Relaxed structures: amorphous SiO2/HfO2 with an oxide layer of 75% Ga and 25% B

Each slab has the added oxide between SiO2 below and HfO2 above. Learned potentials melted, quenched and relaxed it. DFT then relaxed only its middle, for up to 12 steps.

A slab (B2Ga6Hf24O108Si24), relaxed in r2SCAN:
164
Lattice="10.5 0 0 0 10.5 0 0 0 29" pbc="T T F"
O 8.34 2.939 5.329
O 9.342 5.638 5.568
O 2.795 9.296 5.759
O 4.373 0.968 5.917
O 0.444 3.66 5.927
O 0.24 7.899 5.893
Si 9.357 4.074 6.015
O 2.63 5.498 6.033
O 7.881 7.636 6.289
O 5.598 9.187 6.339
Si 9.432 7.019 6.436
O 2.979 3.093 6.534
O 5.832 3.13 6.457
Si 4.148 9.952 6.464
O 5.072 6.774 6.627
Si 1.552 8.604 6.632
Si 7.42 2.819 6.737
Si 1.805 4.212 6.659
Si 4.413 2.364 6.765
Si 6.339 7.835 6.903
Si 3.541 6.37 7.082
O 8.438 3.956 7.413
O 2.469 7.542 7.496
O 0.802 9.751 7.495
O 7.462 1.465 7.67
O 9.897 6.681 7.976
O 1.189 4.68 8.116
O 3.784 10.035 8.057
O 4.423 2.023 8.354
O 3.766 5.393 8.356
O 6.7 7.83 8.481
Si 0.62 0.262 8.735
O 9.77 1.144 8.721
O 1.883 1.278 8.735
Si 3.447 0.871 8.918
Si 0.252 5.694 8.977
Si 8.202 1.289 9.125
O 6.021 5.579 9.611
Si 4.417 5.696 9.803
Si 6.957 6.887 9.78
O 7.405 0.126 9.959
O 8.179 2.601 10.036
O 10.016 4.614 9.972
O 1.084 6.633 10.013
O 0.559 9.862 10.103
O 8.421 6.423 10.151
O 3.597 1.029 10.519
O 4.137 7.211 10.453
O 3.908 4.553 10.774
Si 9.073 5.287 11.109
O 6.58 7.645 11.15
O 5.159 9.723 11.19
Si 6.453 0.224 11.31
Si 5.081 8.113 11.45
O 6.332 1.854 11.612
Si 7.772 2.683 11.592
Si 1.006 6.669 11.645
Si 0.707 9.734 11.716
Si 2.938 1.424 11.949
O 8.034 4.277 11.876
O 10.044 6.098 12.137
O 1.235 8.225 12.074
O 1.666 0.444 12.187
O 2.494 2.984 12.162
Si 3.188 4.461 12.219
O 2.089 5.665 12.306
O 8.71 1.823 12.614
O 9.843 9.939 12.553
O 7.249 10.119 12.587
O 4.739 7.782 13.018
O 4.003 1.112 13.104
Si 8.622 0.279 13.183
O 4.304 4.727 13.358
Ga 4.686 8.991 14.342
O 2.885 9.492 14.625
O 8.502 0.199 14.78
Ga 3.563 0.771 14.798
Hf 4.922 5.951 14.787
O 6.811 6.502 14.836
O 5.364 0.007 15.071
O 2.48 6.305 15.17
O 2.179 3.971 15.327
B 1.647 5.237 15.505
B 1.765 2.756 15.848
O 4.453 7.818 15.823
Ga 2.461 8.07 15.766
Ga 7.089 10.396 15.844
O 2.689 1.754 15.965
Ga 7.936 7.266 16.014
O 0.433 5.39 16.073
O 9.557 8.065 16.142
O 0.515 2.529 16.365
O 5.113 4.892 16.375
O 6.842 8.7 16.674
O 6.926 1.018 17.248
O 1.656 8.736 17.235
O 8.488 6.192 17.585
Hf 10.108 4.845 17.779
Hf 5.068 8.395 17.85
O 3.953 10.177 17.813
Hf 10.304 8.349 17.905
O 8.869 3.176 17.985
O 3.587 6.689 17.963
O 9.525 10.312 17.988
Hf 10.287 1.711 18.053
O 4.276 3.021 18.23
Hf 4.92 5.053 18.284
Hf 5.306 1.187 18.385
O 0.556 6.46 18.613
O 0.996 3.679 18.714
O 5.996 6.858 18.717
O 1.494 1.208 19.005
O 6.104 9.716 19.057
O 6.6 4.554 19.335
Hf 2.583 10.041 19.389
Hf 7.941 10.349 19.391
Hf 2.665 2.956 19.468
Hf 7.77 6.379 19.463
Hf 2.33 6.876 19.49
Ga 7.836 3.145 19.608
O 8.75 8.323 19.635
O 6.696 1.618 19.74
O 1.204 8.639 19.718
O 9.22 1.478 19.929
O 3.46 4.92 19.866
O 9.112 4.903 19.923
O 3.813 8.387 19.867
O 3.83 1.237 19.99
O 2.658 3.142 21.566
O 7.91 3.142 21.556
O 2.659 6.641 21.567
O 7.91 6.641 21.556
O 2.658 10.144 21.567
O 7.909 10.143 21.557
O 5.184 3.137 21.762
O 10.436 3.139 21.757
O 5.184 6.637 21.76
O 10.437 6.639 21.755
O 5.184 10.137 21.762
O 10.435 10.137 21.758
Hf 9.323 1.388 22.042
Hf 9.323 4.888 22.041
Hf 9.323 8.387 22.041
Hf 4.071 1.388 22.054
Hf 4.071 4.887 22.053
Hf 4.072 8.387 22.052
Hf 1.406 3.137 23.149
Hf 6.66 3.137 23.143
Hf 1.405 6.637 23.149
Hf 6.66 6.636 23.142
Hf 1.406 10.137 23.149
Hf 6.66 10.136 23.144
O 2.7 1.391 23.526
O 7.953 1.39 23.514
O 2.7 4.888 23.525
O 7.953 4.889 23.512
O 2.701 8.39 23.523
O 7.952 8.389 23.511
O 0.259 1.388 23.569
O 5.513 1.387 23.575
O 0.259 4.889 23.571
O 5.513 4.887 23.574
O 0.258 8.386 23.571
O 5.513 8.386 23.574

A slab (B2Ga6Hf24O108Si24), relaxed in r2SCAN:
164
Lattice="10.5 0 0 0 10.5 0 0 0 28" pbc="T T F"
O 6.88 1.986 5.07
O 9.453 3.037 5.06
O 0.9 5.006 5.163
O 8.8 5.603 5.284
O 7.811 8.13 5.305
O 8.746 0.333 5.443
O 3.539 5.602 5.461
Si 8.409 1.913 5.646
O 6.226 5.941 5.563
O 4.389 0.881 5.722
Si 9.922 4.499 5.68
O 1.839 7.519 5.674
O 4.967 3.49 5.769
Si 2.026 5.938 5.927
Si 7.684 6.596 5.906
Si 5.539 1.998 5.993
O 10.185 8.838 5.992
O 2.057 10.131 5.974
Si 4.941 5.082 6.08
Si 8.664 9.329 6.053
Si 1.22 8.806 6.417
Si 3.386 0.126 6.764
O 8.416 2.32 7.217
O 10.035 4.465 7.309
O 3.985 9.291 7.45
O 5.978 1.661 7.539
O 1.813 5.718 7.528
O 7.998 6.759 7.521
O 8.048 9.364 7.573
O 4.933 5.23 7.683
O 3.024 1.074 8.007
O 1.264 8.725 8.038
O 1.68 3.224 8.106
Si 0.859 4.606 8.223
O 5.887 7.891 8.232
Si 7.259 2.281 8.332
Si 7.469 8.053 8.373
Si 4.512 8.521 8.751
Si 2.799 2.381 8.893
O 4.206 3.115 9.009
O 6.731 3.692 8.979
Si 5.223 4.34 8.991
O 3.553 7.318 9.237
O 7.883 1.32 9.461
Si 0.728 8.963 9.529
O 0.418 4.917 9.715
O 9.952 9.98 9.665
O 7.828 8.107 9.989
O 4.856 9.447 10.042
O 0.356 7.512 10.106
Si 9.163 0.765 10.291
O 4.872 5.25 10.285
O 2.366 2.164 10.433
O 1.975 9.599 10.36
O 10.291 1.927 10.462
Si 3.782 6.419 10.572
Si 0.743 6.095 10.777
O 2.342 5.915 11.081
Si 1.098 2.02 11.409
Si 7.647 7.937 11.633
Si 4.867 8.938 11.586
O 4.415 7.382 11.705
O 8.534 0.531 11.754
O 7.199 6.439 11.941
O 10.315 5.897 12.047
Si 2.101 9.793 11.971
O 6.414 8.99 12.126
O 1.393 0.707 12.339
O 3.691 9.77 12.362
O 0.887 3.199 12.512
O 8.22 3.567 12.515
Ga 7.672 1.839 12.646
O 8.96 8.343 12.557
O 1.167 8.615 12.575
O 5.807 1.399 13.018
Ga 9.923 4.465 13.073
Ga 7.159 5.097 13.127
Si 10.318 8.363 13.44
O 5.54 4.459 13.704
O 3.643 2.294 13.808
B 4.906 1.967 13.985
O 8.012 1.013 14.328
O 8.57 5.315 14.299
Hf 1.932 3.223 14.436
Ga 6.394 0.165 14.47
B 4.7 5.215 14.486
O 0.58 4.696 14.555
O 0.159 7.28 14.604
O 10.332 9.589 14.57
O 3.392 4.859 14.794
Ga 9.64 0.674 15.038
O 2.753 8.862 15.022
O 0.432 1.944 15.079
O 5.234 6.325 15.136
O 5.813 9.223 15.231
O 5.484 1.716 15.28
Hf 9.788 5.813 15.824
Hf 4.301 8.134 15.906
Hf 1.106 8.649 16.14
O 2.065 3.314 16.499
O 8.001 6.473 16.676
O 2.359 7.035 16.705
O 1.438 0.072 16.894
O 9.304 0.57 16.85
O 10.037 4.082 16.944
Hf 2.989 5.028 16.99
O 4.751 4.062 17.109
Hf 6.293 5.521 17.114
Hf 0.439 2.171 17.232
Hf 5.686 2.307 17.237
O 10.219 7.469 17.195
O 7.269 3.74 17.372
O 4.59 6.588 17.528
O 3.97 9.069 17.697
O 4.181 1.375 17.899
Hf 2.732 0.201 18.426
Ga 8.822 3.907 18.458
Hf 8.652 7.144 18.578
Hf 8.519 0.435 18.707
O 6.853 1.464 18.675
O 9.477 2.227 18.735
O 2.359 5.565 18.814
Hf 3.212 7.42 18.775
O 1.573 1.826 18.855
O 6.783 5.978 18.907
O 7.873 9.035 18.872
O 1.778 8.877 18.965
O 9.31 5.454 19.172
O 5.167 0.262 20.538
O 10.416 0.26 20.535
O 5.166 3.76 20.539
O 10.415 3.755 20.531
O 5.166 7.26 20.538
O 10.414 7.258 20.531
O 2.447 0.259 20.73
O 7.696 0.264 20.733
O 2.446 3.761 20.726
O 7.695 3.762 20.732
O 2.445 7.259 20.731
O 7.695 7.263 20.738
Hf 1.331 2.009 21.012
Hf 6.581 2.013 21.022
Hf 1.333 5.508 21.013
Hf 6.583 5.512 21.023
Hf 1.333 9.009 21.014
Hf 6.584 9.014 21.021
Hf 3.919 0.259 22.122
Hf 9.17 0.262 22.121
Hf 3.917 3.76 22.122
Hf 9.171 3.76 22.119
Hf 3.919 7.259 22.123
Hf 9.173 7.26 22.122
O 2.774 2.012 22.538
O 5.216 2.01 22.498
O 8.025 2.013 22.546
O 10.469 2.01 22.491
O 2.774 5.509 22.543
O 5.217 5.511 22.497
O 8.027 5.511 22.549
O 10.469 5.508 22.488
O 2.775 9.011 22.544
O 5.217 9.009 22.494
O 8.027 9.016 22.548
O 10.469 9.005 22.49

A slab (B2Ga6Hf24O108Si24), relaxed in r2SCAN:
164
Lattice="10.5 0 0 0 10.5 0 0 0 29" pbc="T T F"
O 8.882 0.385 5.143
O 0.942 1.291 5.236
O 3.593 0.827 5.37
O 0.524 9.231 5.366
O 6.196 0.616 5.455
O 0.556 6.672 5.597
Si 10.387 0.167 5.723
O 7.774 2.646 5.936
O 2.601 3.229 5.878
Si 7.65 1.052 5.989
Si 2.325 1.642 5.979
O 9.667 4.363 6.094
O 2.803 8.039 6.102
Si 1.197 8.036 6.218
O 5.389 7.23 6.285
Si 4.857 0.524 6.354
O 7.023 5.058 6.359
Si 8.195 3.984 6.715
O 4.294 5.002 6.69
Si 0.125 5.529 6.664
Si 5.708 5.776 6.947
Si 4.173 8.086 6.963
Si 2.924 4.26 7.093
O 4.696 9.592 7.055
O 10.269 0.291 7.333
O 1.544 5.079 7.324
O 7.701 0.554 7.541
O 2.305 1.253 7.582
O 4.858 1.587 7.612
O 9.619 6.216 7.758
O 0.794 8.129 7.816
O 8.791 8.791 8.238
Si 8.999 10.402 8.243
O 8.339 3.732 8.312
Si 3.509 1.893 8.489
O 3.242 3.494 8.498
O 5.988 5.991 8.534
O 3.883 7.493 8.456
Si 9.894 7.629 8.494
Si 5.025 6.902 9.492
O 9.466 0.451 9.688
Si 7.784 3.797 9.848
O 6.149 3.766 9.862
O 3.231 1.376 9.99
O 9.981 7.285 10.056
O 5.677 8.219 10.153
O 8.345 5.182 10.55
O 7.193 10.312 10.504
O 8.185 2.447 10.693
O 4.677 5.861 10.697
Si 8.424 0.842 10.861
Si 5.224 4.361 11.064
Si 8.962 6.593 11.107
Si 6.731 8.894 11.169
O 3.89 3.495 11.364
Si 3.395 1.97 11.487
O 7.852 7.74 11.457
O 4.552 1.026 12.067
O 8.87 0.452 12.354
O 6.194 4.201 12.358
O 9.862 6.338 12.424
O 2.109 1.965 12.516
O 6.07 9.37 12.57
O 0.376 3.957 12.787
O 1.069 9.475 13.146
Si 5.147 0.042 13.183
Si 0.38 5.502 13.342
O 1.944 5.933 13.48
Ga 10.076 10.311 13.485
Si 1.183 2.789 13.573
O 6.015 1.166 14.097
O 10.458 1.748 14.126
O 4.049 9.854 14.09
Hf 6.22 3.551 14.194
O 4.403 4.156 14.352
Ga 2.326 9.498 14.43
O 8.523 3.075 14.701
O 1.888 3.451 14.881
O 7.001 5.256 14.933
O 10.292 5.545 14.873
Hf 2.964 5.224 15.004
B 9.456 2.136 15.08
O 7.05 8.035 15.138
O 9.434 9.622 15.225
Ga 8.771 4.79 15.403
O 2.206 7.923 15.446
O 1.814 0.434 15.556
Ga 5.973 0.911 15.916
Si 8.044 9.025 15.918
O 4.393 6.25 16.136
O 9.478 1.568 16.291
O 6.093 2.727 16.265
Hf 6.718 6.56 16.549
Ga 0.202 0.127 16.636
O 7.255 10.304 16.609
O 4.46 0.192 16.729
B 1.811 7.949 16.719
Ga 2.918 1.301 16.815
O 8.261 5.11 17.13
O 8.359 7.983 17.156
O 1.266 9.043 17.357
O 3.495 2.894 17.544
O 2.058 6.768 17.48
O 5.64 7.96 17.778
O 1.351 1.18 17.88
O 5.679 5.166 17.991
Hf 5.416 3.192 18.122
Hf 4.152 6.562 18.11
O 9.673 10.194 18.35
O 6.18 1.233 18.494
Hf 5.256 9.866 18.462
O 9.994 6.48 18.579
Hf 8.257 1.173 18.779
O 9.692 2.699 18.772
Hf 8.93 4.74 19.043
Hf 9.046 8.207 19.083
O 3.484 0.594 19.161
O 3.119 5.138 19.221
O 3.417 8.331 19.177
O 7.306 3.235 19.328
Hf 1.624 9.978 19.308
Hf 1.135 2.637 19.357
Hf 1.309 6.399 19.418
O 7.29 9.707 19.369
O 7.678 6.491 19.53
O 0.492 4.584 19.737
O 0.561 8.305 19.876
O 0.884 1.031 20.354
O 4.949 2.974 20.378
O 4.995 6.46 20.489
O 5.057 9.914 20.583
O 8.35 1.186 20.89
Hf 3.996 1.19 21.091
O 2.559 2.974 21.063
O 8.449 4.624 21.073
Hf 3.978 4.719 21.088
O 8.458 8.298 21.077
O 2.525 6.52 21.179
Hf 4.048 8.175 21.203
O 2.634 9.85 21.2
Hf 6.931 2.944 21.407
Hf 6.931 6.447 21.407
Hf 6.931 9.945 21.41
O 6.041 1.194 22.032
O 6.043 4.695 22.025
O 6.04 8.194 22.034
O 0.016 2.935 22.063
O 0.015 6.44 22.066
O 0.015 9.938 22.075
Hf 9.453 1.192 22.779
Hf 9.455 4.693 22.767
Hf 9.453 8.193 22.775
O 3.093 1.191 22.953
Hf 1.767 2.94 23
O 3.095 4.694 22.951
Hf 1.768 6.441 23.002
O 3.097 8.193 22.963
Hf 1.768 9.938 23.005
O 8.239 2.942 23.126
O 8.237 6.437 23.122
O 8.236 9.939 23.133
O 0.728 1.193 23.849
O 0.728 4.688 23.839
O 0.727 8.187 23.847

A slab (B2Ga6Hf24O108Si24), relaxed in r2SCAN:
164
Lattice="10.5 0 0 0 10.5 0 0 0 29" pbc="T T F"
O 8.595 2.858 5.392
O 0.786 3.398 5.568
O 10.207 0.818 5.656
O 5.875 2.416 5.713
O 2.65 5.409 5.73
O 3.262 2.797 5.867
O 3.583 8.041 5.94
O 1.741 9.798 5.932
Si 10.053 2.413 5.994
O 4.184 0.282 6.152
Si 7.246 3.088 6.293
Si 2.167 3.931 6.271
Si 4.482 1.883 6.397
O 9.866 8.601 6.35
O 5.073 6.066 6.504
Si 3.532 6.531 6.544
O 7.477 7.368 6.542
Si 3.209 9.513 6.527
Si 0.245 10.005 6.466
O 7.181 4.684 6.575
Si 6.567 6.095 7.079
Si 8.673 8.107 7.374
O 10.048 2.59 7.604
O 7.49 2.323 7.702
O 2.063 4.099 7.906
O 4.572 2.184 7.986
O 2.935 6.519 8.065
O 3.147 9.309 8.13
O 0.291 10.341 8.056
O 8.343 9.506 8.169
Si 8.811 2.454 8.624
O 8.938 7.068 8.643
O 6.499 6.269 8.7
Si 2.335 5.307 8.976
Si 9.527 10.202 9.066
O 9.004 1.112 9.491
Si 4.091 9.376 9.467
Si 4.377 1.855 9.562
O 5.088 8.128 9.579
O 4.865 0.3 9.665
O 1.182 6.035 9.834
O 8.814 3.487 9.895
O 3.367 4.733 10.023
O 2.809 1.867 10.073
Si 6.05 6.934 10.069
Si 8.87 7.627 10.194
O 9.615 9.093 10.257
O 5.149 2.982 10.473
O 7.348 7.637 10.734
O 3.143 9.155 10.71
O 5.498 5.741 11.034
O 0.521 2.746 11.136
Si 4.538 4.409 11.071
O 1.087 0.162 11.189
Si 1.695 1.658 11.222
O 9.65 6.66 11.218
Si 0.765 6.552 11.313
Si 9.4 3.004 11.364
Si 1.975 9.401 11.74
O 1.209 8.016 11.84
O 8.747 1.606 11.922
O 9.157 4.099 12.504
O 1.205 5.54 12.469
O 3.939 4.259 12.55
O 2.414 1.775 12.737
O 2.608 9.869 13.144
Si 8.215 1.103 13.345
O 7.468 10.147 13.379
Ga 10.349 4.971 13.521
B 3.103 0.628 13.574
Ga 2.7 3.452 13.561
O 4.484 0.877 13.656
O 7.118 2.162 13.878
O 6.663 4.713 14.322
O 6.332 7.917 14.266
O 9.442 0.947 14.397
O 1.028 3.697 14.363
Si 7.155 9.227 14.67
Ga 6.09 6.27 14.915
O 2.598 0.792 15.046
Si 7.203 3.349 14.996
O 9.977 5.842 15.106
O 3.662 3.163 15.163
O 4.237 6.205 15.427
O 8.628 8.795 15.367
Hf 4.828 1.398 15.515
B 2.446 9.984 15.498
O 8.706 3.436 15.595
O 1.235 9.439 15.742
O 3.641 9.352 15.753
O 6.361 10.099 15.861
Ga 8.948 7.021 16.009
Hf 10.067 10.456 15.954
O 6.146 2.762 16.084
Hf 0.079 3.57 16.16
Ga 3.561 4.616 16.216
Ga 3.622 7.671 16.338
O 7.21 6.414 16.501
O 1.838 4.857 16.822
O 0.289 1.721 16.919
O 4.619 0.809 17.587
O 9.876 7.465 17.576
O 2.405 7.596 17.715
O 5.002 7.76 17.708
O 4.53 4.69 17.765
O 10.059 4.653 17.792
Hf 5.794 9.62 17.842
O 9.359 10.319 17.761
Hf 0.929 6.174 18.149
Hf 6.367 5.673 18.234
O 7.269 4.002 18.577
O 1.911 0.111 18.898
O 7.294 9.116 18.896
Hf 0.096 0.864 18.954
O 2.366 2.712 19.044
Hf 3.564 1.054 19.342
Hf 8.941 8.133 19.331
O 7.809 6.368 19.373
Hf 3.661 7.611 19.413
Hf 3.528 4.183 19.471
Hf 8.954 4.434 19.45
O 2.396 5.959 19.588
O 4.574 9.572 19.644
O 10.005 2.659 19.822
O 5 6.17 19.846
O 4.805 2.671 19.934
O 10.26 6.185 19.873
O 10.221 9.561 19.968
O 3.689 0.891 21.533
O 8.94 0.897 21.527
O 3.686 4.394 21.53
O 8.934 4.396 21.528
O 3.688 7.894 21.534
O 8.938 7.888 21.53
O 0.965 0.889 21.729
O 6.217 0.891 21.72
O 0.963 4.391 21.733
O 6.213 4.391 21.721
O 0.965 7.885 21.732
O 6.215 7.891 21.721
Hf 5.099 2.64 22.012
Hf 10.351 2.64 22.015
Hf 5.099 6.141 22.01
Hf 10.349 6.138 22.02
Hf 5.099 9.641 22.015
Hf 10.352 9.638 22.014
Hf 2.436 0.888 23.118
Hf 7.686 0.891 23.11
Hf 2.437 4.388 23.119
Hf 7.683 4.39 23.112
Hf 2.437 7.887 23.12
Hf 7.684 7.889 23.113
O 1.288 2.639 23.545
O 3.73 2.64 23.484
O 6.536 2.641 23.538
O 8.977 2.643 23.483
O 3.733 6.141 23.487
O 6.537 6.141 23.536
O 8.978 6.14 23.492
O 1.288 9.637 23.543
O 3.73 9.643 23.49
O 6.538 9.641 23.538
O 8.978 9.643 23.481
O 1.29 6.138 23.551

A slab (B2Ga6Hf24O108Si24), relaxed in r2SCAN:
164
Lattice="10.5 0 0 0 10.5 0 0 0 29" pbc="T T F"
O 2.804 2.815 5.472
O 8.186 3.61 5.453
O 5.684 2.677 5.619
O 4.209 0.537 5.683
O 9.304 6.249 5.709
O 7.726 0.898 5.837
O 0.268 4.088 5.793
O 0.856 7.983 5.894
Si 4.201 2.12 6.045
Si 7.235 2.443 6.128
Si 9.264 4.665 6.126
O 8.827 8.846 6.136
O 6.186 9.282 6.115
O 3.549 8.567 6.202
Si 1.425 3.113 6.363
Si 9.853 7.605 6.446
Si 4.667 9.713 6.503
Si 7.643 9.903 6.528
O 0.707 1.694 6.757
Si 2.077 8.446 6.878
O 1.689 9.894 7.482
O 4.124 2.274 7.65
O 7.365 2.613 7.75
O 1.978 3.761 7.749
O 8.797 4.752 7.681
Si 0.971 0.713 8.04
O 2.145 7.383 8.111
O 10.065 7.369 8.072
O 4.688 10.034 8.092
O 7.71 10.076 8.139
Si 2.926 2.761 8.617
Si 7.881 3.848 8.667
O 10.11 0.345 8.803
O 1.993 1.491 9.047
Si 0.854 7.152 9.075
Si 8.464 0.353 9.369
O 6.741 4.669 9.445
Si 5.631 10.231 9.464
O 6.828 0.878 9.699
O 1.005 5.699 9.727
O 8.803 3.085 9.785
O 6.098 8.677 9.778
O 3.61 3.307 9.943
O 0.698 8.227 10.271
O 4.809 0.05 10.88
O 8.769 0.086 10.946
Si 6.589 5.014 11.036
O 6.679 6.593 11.218
Si 5.882 7.964 11.216
Si 9.126 3.512 11.335
Si 1.125 5.285 11.291
O 0.104 4.063 11.4
Si 3.751 3.786 11.467
O 5.243 4.373 11.628
O 2.632 4.913 11.691
O 4.383 7.791 11.742
O 7.928 4.502 11.799
Si 0.442 8.065 11.879
O 0.699 6.492 12.246
Si 8.288 0.852 12.316
O 9.073 2.237 12.277
O 9.44 8.365 12.263
O 6.605 9.028 12.323
Si 5.558 10.423 12.34
O 6.676 1.082 12.519
O 3.47 2.622 12.58
O 1.574 8.909 12.663
Hf 3.319 8.382 13.337
O 4.521 10.057 13.487
O 1.059 3.098 13.648
Ga 8.271 8.564 13.578
O 8.782 0.163 13.694
Si 2.563 2.55 13.93
O 9.483 4.133 14.158
O 3.156 6.573 14.172
O 7.676 6.887 14.188
B 10.414 3.22 14.4
O 6.338 4.227 14.444
O 2.506 1.097 14.638
Ga 7.938 5.034 14.555
O 3.154 3.499 15.103
Ga 4.868 4.077 15.393
O 2.855 8.73 15.411
O 8.513 9.027 15.418
O 10.406 2.353 15.562
Hf 9.102 0.495 15.776
Hf 2.536 6.711 15.987
Ga 7.691 7.435 16.041
Hf 2.455 10.46 16.205
O 7.693 1.846 16.343
O 8.407 5.635 16.305
O 1.237 5.097 16.43
O 6.062 8.125 16.444
O 0.491 10.223 16.417
O 4.293 5.443 16.572
O 0.579 7.48 16.566
O 5.224 2.975 16.929
Hf 1.16 3.229 16.988
Si 6.624 2.336 17.462
Hf 10.064 5.845 17.502
O 3.879 10.158 17.664
O 8.935 10.36 17.744
O 2.067 1.529 17.812
O 3.361 7.396 17.764
O 8.748 7.528 17.799
Hf 5.074 8.545 18.007
Hf 10.387 8.871 17.961
O 10.163 3.808 18.106
O 2.951 3.602 18.266
Hf 4.887 4.818 18.335
O 6.964 3.678 18.434
O 6.431 1.121 18.509
B 2.945 2.299 18.628
O 6.036 6.464 18.701
O 0.616 6.788 18.99
O 1.518 9.288 19.052
O 6.595 8.994 19.297
Hf 7.882 0.144 19.431
Ga 8.55 3.649 19.438
Hf 2.439 7.235 19.528
Hf 7.696 7.256 19.506
Ga 2.967 10.386 19.463
O 3.558 1.667 19.666
O 8.827 5.465 19.732
O 3.752 5.611 19.826
O 8.922 1.908 19.896
O 9.132 8.911 19.908
O 3.887 8.805 19.951
O 2.594 0.173 21.558
O 7.845 0.166 21.559
O 2.59 3.661 21.555
O 7.841 3.67 21.558
O 2.596 7.167 21.554
O 7.844 7.166 21.559
O 5.124 0.167 21.749
O 10.372 7.165 21.748
O 10.371 0.166 21.756
O 5.119 3.665 21.752
O 10.369 3.667 21.754
O 5.122 7.167 21.755
Hf 4.005 1.915 22.042
Hf 9.257 1.916 22.042
Hf 4.008 5.416 22.038
Hf 9.255 5.416 22.043
Hf 4.009 8.918 22.04
Hf 9.257 8.915 22.043
Hf 1.343 0.166 23.144
Hf 6.593 0.166 23.142
Hf 1.343 3.665 23.141
Hf 6.59 3.665 23.142
Hf 1.343 7.164 23.137
Hf 6.594 7.165 23.145
O 2.636 1.917 23.518
O 7.884 1.918 23.513
O 2.638 5.415 23.508
O 7.887 5.418 23.517
O 2.638 8.918 23.51
O 7.888 8.916 23.515
O 0.194 1.917 23.57
O 5.443 1.915 23.568
O 0.196 5.419 23.567
O 5.445 5.416 23.567
O 0.197 8.913 23.568
O 5.446 8.919 23.57

A slab (B2Ga6Hf24O108Si24), relaxed in r2SCAN:
164
Lattice="10.5 0 0 0 10.5 0 0 0 28" pbc="T T F"
O 7.322 1.73 5.026
O 6.641 9.567 5.105
O 9.236 10.458 5.134
O 7.77 4.581 5.343
O 7.495 7.1 5.292
O 0.609 8.67 5.251
O 1.306 0.767 5.494
Si 7.697 0.242 5.578
O 10.034 6.24 5.557
O 4.83 7.526 5.693
O 2.22 6.694 5.751
Si 6.352 8.117 5.838
Si 0.179 10.134 5.789
Si 7.357 3.101 5.932
Si 8.454 5.959 5.934
O 3.028 2.708 5.965
O 4.219 4.967 6.054
Si 0.727 7.261 6.051
Si 3.73 6.478 6.318
O 5.844 3.1 6.55
Si 1.938 1.7 6.666
Si 4.263 3.494 6.721
O 8.655 2.882 6.861
O 7.672 0.173 7.212
O 6.643 8.289 7.42
O 0.143 10.117 7.419
O 0.671 2.4 7.467
O 8.443 6.073 7.567
O 0.541 7.594 7.652
O 2.887 0.908 7.753
O 3.634 6.554 7.915
Si 9.725 2.888 8.048
Si 7.491 9.409 8.221
O 3.903 3.24 8.313
Si 0.024 8.908 8.5
O 10.012 4.357 8.683
O 8.918 8.848 8.777
Si 3.49 1.815 8.978
Si 8.794 5.387 8.982
O 9.081 1.858 9.159
Si 4.42 7.16 9.202
O 4.187 8.745 9.412
O 6.607 9.779 9.476
O 4.621 0.886 9.636
O 7.542 4.526 9.567
O 0.913 9.329 9.774
O 2.462 2.269 10.142
Si 5.136 9.922 10.099
O 5.237 6.317 10.16
O 9.291 6.405 10.155
Si 8.971 1.542 10.765
O 10.488 1.052 11.076
Si 7.404 4.048 11.125
Si 0.822 10.197 11.149
O 8.08 0.372 11.425
O 8.581 2.959 11.435
O 5.981 3.404 11.463
O 2.244 0.268 11.726
Si 2.503 1.934 11.724
O 5.287 9.83 11.686
Si 9.197 6.115 11.76
O 7.819 5.322 12.06
O 10.473 5.225 12.19
O 0.252 9.122 12.187
O 3.934 2.074 12.4
O 1.504 3.002 12.465
Ga 6.678 0.096 12.564
O 9.114 7.495 12.61
Si 5.339 2.76 12.83
O 2.471 5.508 12.77
B 9.738 8.661 12.941
Si 1.186 4.503 12.969
O 3.728 8.035 13.065
O 6.285 1.615 13.447
Si 2.896 6.755 13.681
O 5.086 3.945 13.848
Ga 2.651 9.401 13.9
O 6.814 9.367 14.112
O 1.599 7.614 14.245
O 9.522 9.16 14.212
O 1.486 0.156 14.266
O 0.882 4.593 14.571
Hf 5.429 8.011 14.835
O 3.881 6.342 14.912
O 10.179 2.576 15.137
Ga 4.981 4.88 15.316
O 9.315 6.094 15.3
O 3.858 9.215 15.313
O 6.352 6.191 15.357
Hf 10.419 7.62 15.426
Ga 1.324 1.413 15.525
B 0.243 3.778 15.463
Ga 8.07 9.762 15.472
O 2.584 2.764 15.742
Ga 7.883 5.673 16.271
O 8.982 8.556 16.537
O 7.902 0.658 16.649
O 5.963 8.602 16.634
O 0.101 4.067 16.824
O 0.108 0.884 16.939
O 4.995 3.963 16.89
O 2.593 0.541 16.987
O 7.782 3.985 16.964
O 5.157 0.763 17.204
Hf 9.108 2.309 17.227
O 0.752 7.609 17.236
Hf 3.753 2.319 17.274
Hf 3.951 9.589 17.335
O 3.913 7.581 17.841
O 7.702 6.56 17.925
Hf 9.275 7.886 18.42
Hf 6.705 0.404 18.503
Hf 6.319 3.957 18.537
Hf 5.997 7.6 18.512
Hf 1.208 0.565 18.588
O 2.251 2.492 18.613
Hf 1.042 4.201 18.633
O 2.5 5.451 18.598
O 7.603 2.203 18.681
Hf 2.079 7.375 18.739
O 7.635 9.078 18.782
O 2.451 9.425 18.811
O 10.23 2.414 19.01
O 5.032 2.538 19.062
O 5.429 5.75 19.091
O 10.332 6.02 19.097
O 5.169 9.485 19.085
O 10.321 9.467 19.114
O 1.086 0.635 20.715
O 6.335 0.636 20.705
O 1.085 4.133 20.712
O 6.333 4.138 20.705
O 1.087 7.639 20.71
O 6.335 7.635 20.703
O 3.808 0.639 20.897
O 9.06 0.636 20.905
O 3.804 4.136 20.896
O 9.059 4.138 20.904
O 3.809 7.637 20.904
O 9.057 7.639 20.899
Hf 4.924 2.388 21.184
Hf 10.176 2.387 21.196
Hf 4.921 5.886 21.186
Hf 10.172 5.89 21.19
Hf 4.924 9.388 21.184
Hf 10.176 9.387 21.195
Hf 2.342 0.636 22.296
Hf 7.588 0.635 22.291
Hf 2.338 4.135 22.294
Hf 7.585 4.136 22.291
Hf 2.338 7.636 22.295
Hf 7.585 7.636 22.289
O 1.043 2.388 22.672
O 3.487 2.387 22.713
O 6.292 2.389 22.658
O 8.733 2.386 22.717
O 1.04 5.891 22.663
O 3.482 5.883 22.715
O 6.288 5.887 22.662
O 8.73 5.889 22.714
O 1.046 9.386 22.67
O 3.488 9.39 22.714
O 6.292 9.388 22.659
O 8.734 9.384 22.718
